Relaxed structures: F-43m InSb(110) on F-43m TiCoSb(110)

3 cells of InSb(110) on 4 of TiCoSb(110), with [1-1-2] along [1-10]; the film is strained by +3.3% and +3.3% in the plane and −2.2% along its normal. The learned potential PET-MAD placed the film on the substrate, for up to three pairs of terminations. DFT then relaxed up to 6 Å on each side of the interface, with the rest of the substrate held and the rest of the film rigid, and the same atoms of each slab alone.

The strained slab of F-43m InSb(110) alone (30 In and 30 Sb atoms), relaxed in r2SCAN+rVV10:
60
Lattice="8.2583 0 0 0 11.679 0 0 0 34.56" pbc="T T F"
Sb 3.577 2.095 6.917
Sb 6.331 5.988 6.915
Sb 0.826 9.879 6.914
In 1.112 0.916 7.719
In 3.866 4.811 7.719
In 6.619 8.704 7.72
In 4.82 1.222 9.327
In 7.573 5.115 9.326
In 2.067 9.008 9.325
Sb 7.528 2.228 9.402
Sb 2.022 6.121 9.402
Sb 4.775 10.014 9.402
In 0.736 1.201 11.639
Sb 3.446 2.204 11.638
In 3.489 5.094 11.639
Sb 6.199 6.097 11.638
In 6.242 8.987 11.639
Sb 0.693 9.99 11.638
In 4.865 1.201 13.895
Sb 7.575 2.204 13.895
In 7.618 5.094 13.895
Sb 2.07 6.097 13.895
In 2.113 8.987 13.895
Sb 4.822 9.99 13.895
In 0.736 1.201 16.152
Sb 3.446 2.204 16.152
In 3.489 5.094 16.152
Sb 6.199 6.097 16.152
In 6.242 8.987 16.152
Sb 0.693 9.99 16.152
In 4.865 1.201 18.409
Sb 7.575 2.204 18.409
In 7.618 5.094 18.409
Sb 2.07 6.097 18.409
In 2.113 8.987 18.409
Sb 4.822 9.99 18.409
In 0.736 1.201 20.666
Sb 3.446 2.204 20.666
In 3.489 5.094 20.666
Sb 6.199 6.097 20.666
In 6.242 8.987 20.666
Sb 0.693 9.99 20.666
In 4.865 1.201 22.923
Sb 7.575 2.204 22.923
In 7.618 5.094 22.923
Sb 2.07 6.097 22.923
In 2.113 8.987 22.923
Sb 4.822 9.99 22.923
In 0.705 1.22 25.223
Sb 3.403 2.23 25.162
In 3.458 5.113 25.223
Sb 6.155 6.123 25.162
In 6.211 9.006 25.223
Sb 0.65 10.016 25.162
In 5.238 0.916 26.841
In 7.99 4.809 26.841
In 2.485 8.702 26.841
Sb 7.703 2.095 27.635
Sb 2.197 5.988 27.635
Sb 4.95 9.881 27.635
